Relaxed surfaces of ZnMgAs2 (P21/c)

Miller indices refer to the conventional cell with roughly a = 5.6 Å, b = 7.6 Å, c = 7.7 Å, beta = 90.5°. A slab's termination, or an adsorbate's site, needn't be the most stable one. Unless it was free, the lattice is the bulk crystal's, which may come from another functional.

A (001) slab (16 As, 8 Mg and 8 Zn atoms), relaxed in r2SCAN+rVV10:
32
Lattice="5.6401 0 0 0 7.4938 0 0 0 28.3558" pbc="T T F"
As 4.711 7.067 7.436
As 3.513 3.326 7.541
Mg 0.01 4.774 7.652
Zn 2.869 1.105 7.808
As 0.794 0.506 8.92
As 2.018 4.254 9.258
Zn 3.097 6.476 9.344
Mg 5.195 2.65 9.621
Mg 0.298 6.524 10.989
Zn 2.605 2.805 11.221
As 3.561 0.481 11.363
As 4.708 4.307 11.605
As 0.806 3.175 12.91
As 2.027 6.982 13.025
Zn 2.915 4.665 13.318
Mg 5.346 0.872 13.372
Zn 2.615 0.918 15.038
Mg 0.184 4.619 14.984
As 3.503 3.235 15.331
As 4.724 6.922 15.446
As 0.822 0.56 16.751
As 1.969 4.228 16.993
Zn 2.925 6.552 17.135
Mg 5.232 2.777 17.367
Mg 0.335 6.397 18.735
Zn 2.433 2.729 19.012
As 3.512 0.507 19.098
As 4.736 4.253 19.436
Zn 2.661 4.851 20.547
Mg 5.52 1.027 20.704
As 2.017 7.073 20.815
As 0.819 3.32 20.919

A (102) slab (32 As, 16 Mg and 16 Zn atoms), relaxed in r2SCAN+rVV10:
64
Lattice="7.4938 0 0 0 13.7184 0 0 0 25.8052" pbc="T T F"
As 0.359 3.971 7.095
As 3.388 10.83 7.095
Zn 1.244 1.791 7.631
Zn 2.503 8.651 7.631
As 3.476 1.017 7.791
As 0.271 7.876 7.791
Mg 2.58 4.96 7.965
Mg 1.167 11.819 7.965
As 7.019 0.089 8.542
As 4.222 6.948 8.542
Mg 6.52 5.649 8.574
Mg 4.721 12.508 8.574
As 4.322 2.994 8.876
As 6.919 9.854 8.876
Zn 6.781 2.677 9.004
Zn 4.459 9.537 9.004
Mg 2.974 0.626 10.393
Mg 0.773 7.486 10.393
Zn 2.707 3.831 10.638
As 3.09 6.289 10.64
Zn 1.039 10.69 10.638
As 0.657 13.148 10.64
As 0.452 3.222 11.196
As 3.295 10.081 11.196
As 6.902 5.419 11.51
As 4.339 12.278 11.51
As 4.33 2.376 11.871
As 6.91 9.235 11.871
Mg 6.596 1.075 11.976
Mg 4.644 7.934 11.976
Zn 4.612 4.853 12.297
Zn 6.629 11.712 12.297
Zn 0.865 5.957 13.508
Zn 2.882 12.816 13.508
Mg 0.898 2.875 13.829
Mg 2.849 9.734 13.829
As 3.163 1.575 13.934
As 0.583 8.434 13.934
As 3.155 5.39 14.295
As 0.592 12.25 14.295
As 7.042 0.728 14.609
As 4.199 7.587 14.609
Zn 4.786 0.12 15.167
As 6.837 4.521 15.165
Zn 6.454 6.979 15.167
As 4.404 11.38 15.165
Mg 4.519 3.324 15.412
Mg 6.721 10.183 15.412
Zn 0.712 1.273 16.801
Zn 3.034 8.132 16.801
As 3.172 0.956 16.929
As 0.575 7.815 16.929
Mg 2.773 5.161 17.231
Mg 0.974 12.02 17.231
As 0.475 3.861 17.263
As 3.272 10.72 17.263
Mg 6.327 5.85 17.841
Mg 4.914 12.709 17.841
As 4.018 2.934 18.014
As 7.223 9.793 18.014
Zn 6.25 2.159 18.175
Zn 4.991 9.018 18.175
As 4.105 6.839 18.71
As 7.135 13.698 18.71

A (10-1) slab (24 As, 12 Mg and 12 Zn atoms), relaxed in r2SCAN+rVV10:
48
Lattice="7.4938 0 0 0 9.5759 0 0 0 27.3624" pbc="T T F"
As 3.28 7.432 7.59
Zn 0.992 6.877 7.727
As 7.037 4.945 7.766
Mg 2.67 0.322 8.042
Mg 6.468 2.494 8.076
As 3.855 2.582 8.188
Zn 4.868 5.792 8.44
As 6.809 8.44 8.575
As 0.536 0.851 9.369
Zn 2.705 4.136 9.633
Mg 4.546 8.297 9.871
As 0.379 4.603 10.09
As 4.56 1.417 10.31
Mg 0.906 7.467 10.442
Zn 6.711 2.506 10.946
As 4.363 5.407 10.998
Zn 0.926 0.675 11.873
As 3.095 7.349 11.861
Mg 6.616 5.688 12.244
As 3.183 1.553 12.342
As 6.967 8.314 12.585
Mg 2.882 4.262 12.844
Zn 4.598 9.07 13.023
As 6.959 2.247 13.385
As 0.535 4.36 13.977
Zn 2.896 7.113 14.34
Mg 4.612 2.345 14.518
As 0.527 7.868 14.778
As 4.31 5.054 15.021
Mg 0.877 0.918 15.118
Zn 6.567 5.931 15.49
As 4.398 8.834 15.502
As 3.131 1.2 16.365
Zn 0.783 4.101 16.417
Mg 6.588 8.716 16.92
As 2.933 5.19 17.052
As 7.115 2.004 17.272
Mg 2.948 7.886 17.492
Zn 4.788 2.471 17.729
As 6.958 5.756 17.993
As 0.685 7.743 18.787
Zn 2.625 0.815 18.922
As 3.639 4.025 19.174
Mg 1.026 4.113 19.286
Mg 4.824 6.285 19.32
As 0.457 1.662 19.597
Zn 6.502 9.305 19.635
As 4.214 8.75 19.772

A (010) slab (16 As, 8 Mg and 8 Zn atoms), relaxed in r2SCAN+rVV10:
32
Lattice="5.6401 0 0 0.0315 7.7615 0 0 0 27.3957" pbc="T T F"
As 0.982 3.282 7.182
As 3.625 0.803 7.336
Mg 5.377 6.663 7.687
Zn 2.535 4.997 7.861
As 4.859 4.352 8.623
As 2.105 7.219 8.703
Zn 2.885 2.627 8.88
Mg 0.059 1.554 8.973
Mg 0.303 5.015 10.914
Zn 3.01 6.682 10.961
As 4.808 0.591 11.262
As 2.093 2.972 11.277
As 3.624 4.626 12.284
As 0.932 7.072 12.406
Mg 5.447 2.636 12.727
Zn 2.741 1.012 12.769
Zn 2.756 4.892 14.627
Mg 5.463 6.517 14.668
As 0.916 3.191 14.99
As 3.608 0.745 15.111
As 4.823 4.472 16.134
As 2.109 6.853 16.118
Zn 2.994 2.802 16.435
Mg 0.287 1.134 16.482
Mg 0.075 5.435 18.422
Zn 2.901 6.508 18.516
As 2.09 3.338 18.692
As 4.843 0.472 18.773
Zn 2.519 1.116 19.535
Mg 5.362 2.782 19.709
As 3.64 4.684 20.06
As 0.998 7.163 20.213

A (111) slab (24 As, 12 Mg and 12 Zn atoms), relaxed in r2SCAN+rVV10:
48
Lattice="9.3791 0 0 3.4106 8.9875 0 0 0 25.9119" pbc="T T F"
As 6.045 4.489 7.485
Mg 3.688 3.716 7.995
Zn 6.173 6.745 8.213
As 4.218 8.432 8.177
As 4.64 1.215 8.545
Mg 7.244 2.413 8.465
Zn 2.097 1.367 8.825
As 9.867 3.289 8.939
As 2.006 5.252 9.129
As 7.834 7.936 9.445
As 8.243 0.162 9.578
Zn 10.109 7.238 9.789
As 5.902 4.596 10.071
Mg 4.292 6.847 10.307
Zn 5.138 2.184 10.793
Mg 8.458 4.632 10.891
Zn 3.272 4.361 11.126
Mg 9.596 1.808 11.185
As 2.753 2.039 11.744
Mg 6.826 8.47 11.804
Zn 11.301 8.367 12.099
As 9.956 6.262 12.275
As 4.33 7.896 12.729
As 6.446 1.317 12.753
As 8.163 3.025 13.159
As 4.31 5.434 13.183
As 8.064 7.067 13.637
Zn 6.719 4.963 13.813
Mg 11.193 4.86 14.108
As 2.476 2.303 14.168
Mg 5.012 2.534 14.727
Zn 5.368 8.969 14.786
Mg 9.561 8.698 15.021
Zn 9.471 2.158 15.119
Mg 4.348 6.483 15.605
As 12.117 8.734 15.841
Zn 7.91 6.092 16.123
As 6.366 4.18 16.333
As 10.185 5.394 16.467
As 6.634 8.077 16.783
As 4.742 1.053 16.972
Zn 3.133 2.975 17.087
Mg 7.364 1.929 17.447
As 9.969 3.128 17.367
As 4.422 4.898 17.735
Zn 11.846 6.585 17.699
Mg 1.541 0.626 17.917
As 11.974 8.841 18.427

A (10-1) slab (24 As, 12 Mg and 12 Zn atoms), relaxed in r2SCAN+rVV10 with the first 20 atoms held:
48
Lattice="7.4938 0 0 0 9.5759 0 0 0 28.7063" pbc="T T F"
Zn 6.576 5.899 11.548
As 4.32 8.715 11.731
As 3.174 1.195 12.403
Zn 0.917 4.011 12.587
Mg 6.587 8.921 12.973
As 3.237 4.746 13.168
As 6.984 2.028 13.252
Mg 2.84 7.429 13.448
Zn 4.664 2.763 13.834
As 6.921 5.579 14.017
As 0.573 7.635 14.689
Zn 2.829 0.875 14.872
Mg 4.654 5.784 15.258
As 0.51 1.61 15.454
As 4.256 8.468 15.538
Mg 0.907 4.293 15.734
Zn 6.576 9.202 16.12
As 4.32 2.443 16.303
As 3.174 4.498 16.975
Zn 0.917 7.315 17.158
As 3.359 1.177 8.183
Zn 1.071 0.622 8.4
As 7.047 8.295 8.457
Mg 2.609 3.613 8.717
Mg 6.459 5.826 8.715
As 3.83 5.879 8.877
Zn 4.856 9.082 9.166
As 6.906 2.2 9.256
As 0.532 4.231 10.085
Zn 2.701 7.467 10.294
Mg 4.619 2.096 10.45
As 0.377 7.93 10.774
As 4.501 4.732 11.02
Mg 0.873 1.131 11.17
Mg 6.621 2.507 17.536
As 2.993 8.482 17.687
As 7.117 5.284 17.932
Mg 2.875 1.542 18.257
Zn 4.793 5.747 18.413
As 6.962 8.983 18.621
As 0.588 1.438 19.45
Zn 2.637 4.132 19.54
As 3.664 7.335 19.83
Mg 4.885 0.025 19.989
Mg 1.035 7.388 19.991
As 0.447 4.919 20.249
Zn 6.423 3.016 20.307
As 4.135 2.461 20.523

A (102) slab (48 As, 24 Mg and 24 Zn atoms), relaxed in r2SCAN+rVV10 with the first 32 atoms held:
96
Lattice="7.4938 0 0 0 13.7184 0 0 0 32.1872" pbc="T T F"
Zn 0.917 6.013 13.542
Zn 2.829 12.872 13.542
Mg 0.907 2.86 13.747
Mg 2.84 9.719 13.747
As 3.174 1.614 13.922
As 0.573 8.473 13.922
As 3.237 5.413 14.262
As 0.51 12.273 14.262
As 6.984 0.745 14.734
As 4.256 7.605 14.734
As 6.921 4.545 15.074
As 4.32 11.404 15.074
Mg 4.654 3.299 15.249
Mg 6.587 10.158 15.249
Zn 4.664 0.146 15.454
Zn 6.576 7.005 15.454
Zn 0.917 1.362 16.733
Zn 2.829 8.222 16.733
Mg 2.84 5.068 16.938
Mg 0.907 11.928 16.938
As 0.573 3.823 17.113
As 3.174 10.682 17.113
As 3.237 0.763 17.453
As 0.51 7.622 17.453
As 4.256 2.954 17.925
As 6.984 9.813 17.925
As 4.32 6.753 18.265
As 6.921 13.612 18.265
Mg 6.587 5.508 18.44
Mg 4.654 12.367 18.44
Zn 6.576 2.354 18.645
Zn 4.664 9.214 18.645
As 0.332 4.001 7.052
As 3.415 10.86 7.052
Zn 1.199 1.829 7.616
Zn 2.548 8.688 7.616
As 3.426 1.032 7.776
As 0.321 7.891 7.776
Mg 2.567 5.02 7.862
Mg 1.18 11.879 7.862
As 6.998 0.112 8.541
As 4.243 6.971 8.541
As 4.292 3.105 8.616
Mg 6.534 5.676 8.555
As 6.949 9.964 8.616
Mg 4.706 12.535 8.555
Zn 6.707 2.706 8.966
Zn 4.534 9.565 8.966
Mg 2.957 0.66 10.403
Mg 0.79 7.52 10.403
Zn 2.795 3.756 10.543
Zn 0.952 10.616 10.543
As 3.114 6.269 10.621
As 0.633 13.128 10.621
As 0.481 3.212 11.113
As 3.265 10.072 11.113
As 6.972 5.419 11.509
As 4.269 12.278 11.509
As 4.35 2.338 11.929
As 6.891 9.198 11.929
Mg 6.618 1.06 12.016
Mg 4.623 7.919 12.016
Zn 4.667 4.827 12.242
Zn 6.574 11.686 12.242
Zn 2.827 3.541 19.945
Zn 0.92 10.4 19.945
Mg 2.871 0.448 20.172
Mg 0.876 7.307 20.172
As 3.144 6.029 20.258
As 0.603 12.888 20.258
As 0.522 2.949 20.679
As 3.225 9.808 20.679
As 7.012 5.155 21.074
As 4.228 12.014 21.074
As 4.38 2.099 21.567
Zn 4.699 4.611 21.644
As 6.861 8.958 21.567
Zn 6.542 11.47 21.644
Mg 6.704 0.848 21.785
Mg 4.537 7.707 21.785
Zn 0.787 5.661 23.221
Zn 2.96 12.521 23.221
As 3.251 1.397 23.647
Mg 0.959 2.691 23.632
As 3.202 5.262 23.572
As 0.496 8.256 23.647
Mg 2.788 9.55 23.632
As 0.545 12.122 23.572
Mg 4.927 3.348 24.325
Mg 6.314 10.207 24.325
As 7.173 0.477 24.411
As 4.068 7.336 24.411
Zn 6.295 6.539 24.571
Zn 4.946 13.398 24.571
As 7.162 4.366 25.136
As 4.079 11.226 25.136
